Relaxed structures from a DFT study of these cases:
- solid C10H30O3Si7 (SMILES C[Si]12O[Si]3(C)[Si](C)(C)[Si](C)(O1)[Si](C)(C)[Si](C)(O2)[Si]3(C)C); molecular crystal, 2 formula units per primitive cell
- gaseous C10H30O3Si7 (SMILES C[Si]12O[Si]3(C)[Si](C)(C)[Si](C)(O1)[Si](C)(C)[Si](C)(O2)[Si]3(C)C); 2 formula units per primitive cell

They can include metastable forms, forms that only their symmetry keeps from distorting, and reference structures, such as a clean host or a free molecule. Many lattices were held, and may come from another functional.

The crystal (C10H30O3Si7), relaxed in rev-vdW-DF2 with the lattice free:
{"group": "C2/m", "cell": {"a": 15.516, "b": 13.799, "c": 10.208, "beta": 98.43}, "sites": [["C", "4i", 0.0045, 0, 0.3047], ["C", "4i", 0.017, 0.5, 0.7192], ["C", "4i", 0.1237, 0, 0.9498], ["C", "4i", 0.2471, 0, 0.2918], ["C", "8j", 0.108, 0.2442, 0.2554], ["C", "8j", 0.1286, 0.2485, 0.6559], ["C", "8j", 0.154, 0.3546, 0.0193], ["H", "4i", 0.0187, 0, 0.4134], ["H", "4i", 0.0493, 0.5, 0.8228], ["H", "4i", 0.1789, 0, 0.2439], ["H", "4i", 0.1912, 0, 0.0006], ["H", "8j", 0.0357, 0.0647, 0.2693], ["H", "8j", 0.0385, 0.245, 0.2119], ["H", "8j", 0.0388, 0.4356, 0.6693], ["H", "8j", 0.0632, 0.2363, 0.5997], ["H", "8j", 0.0846, 0.3554, 0.9755], ["H", "8j", 0.0908, 0.0645, 0.9834], ["H", "8j", 0.1124, 0.2349, 0.3632], ["H", "8j", 0.1207, 0.2816, 0.7515], ["H", "8j", 0.1386, 0.1802, 0.2167], ["H", "8j", 0.1636, 0.3, 0.6], ["H", "8j", 0.1824, 0.2866, 0.9876], ["H", "8j", 0.1863, 0.4154, 0.9766], ["H", "8j", 0.2203, 0.4354, 0.7412], ["O", "4i", 0.1445, 0.5, 0.4547], ["O", "8j", 0.2045, 0.0973, 0.5232], ["Si", "4i", 0.1049, 0.5, 0.2911], ["Si", "4i", 0.116, 0, 0.7623], ["Si", "4i", 0.2472, 0.5, 0.5261], ["Si", "8j", 0.1643, 0.358, 0.2072], ["Si", "8j", 0.191, 0.1311, 0.6786]]}

A free molecule (10 C, 30 H, 3 O and 7 Si atoms), relaxed in rev-vdW-DF2:
50
pbc="F F F"
H 1.796 3.959 -2.129
H 3.006 2.745 -2.62
H 1.497 2.928 -3.552
H 3.544 1.191 2.545
H 2.333 2.406 3.037
H 2.277 0.761 3.727
H -3.277 3.087 -0.43
H -4.149 1.541 -0.245
H -3.576 2.055 -1.855
H 2.432 -2.643 -2.748
H 1.004 -3.631 -2.337
H 0.922 -2.46 -3.681
H -2.189 3.303 2.486
H -0.627 3.74 1.749
H -0.681 3.12 3.418
H -1.377 0.106 3.949
H -1.728 -0.999 2.6
H -2.882 0.288 3.019
H 3.809 -2.716 0.052
H 4.06 -0.964 -0.154
H 4.107 -1.686 1.475
H 1.464 -2.746 2.796
H -0.088 -2.644 1.934
H 1.166 -3.775 1.376
H -3.584 -2.134 -0.324
H -2.377 -3.345 -0.814
H -2.133 -2.396 0.67
H -1.785 -0.255 -3.766
H -3.372 -0.778 -3.148
H -2.163 -1.992 -3.639
O 1.761 1.73 0.059
O -0.513 2.006 -1.345
O 1.31 0.176 -2.085
C 1.928 2.948 -2.54
C 2.485 1.339 2.811
C -3.329 2.044 -0.782
C 1.333 -2.635 -2.674
C -1.126 3.02 2.415
C -1.81 0.045 2.938
C 3.604 -1.728 0.495
C 0.996 -2.771 1.798
C -2.503 -2.347 -0.364
C -2.295 -1.012 -3.151
Si 1.108 1.694 -1.46
Si 1.359 0.786 1.406
Si -1.695 1.156 -0.482
Si 0.754 -1.302 -1.476
Si -0.935 1.247 1.758
Si 1.735 -1.434 0.674
Si -1.595 -1.03 -1.384
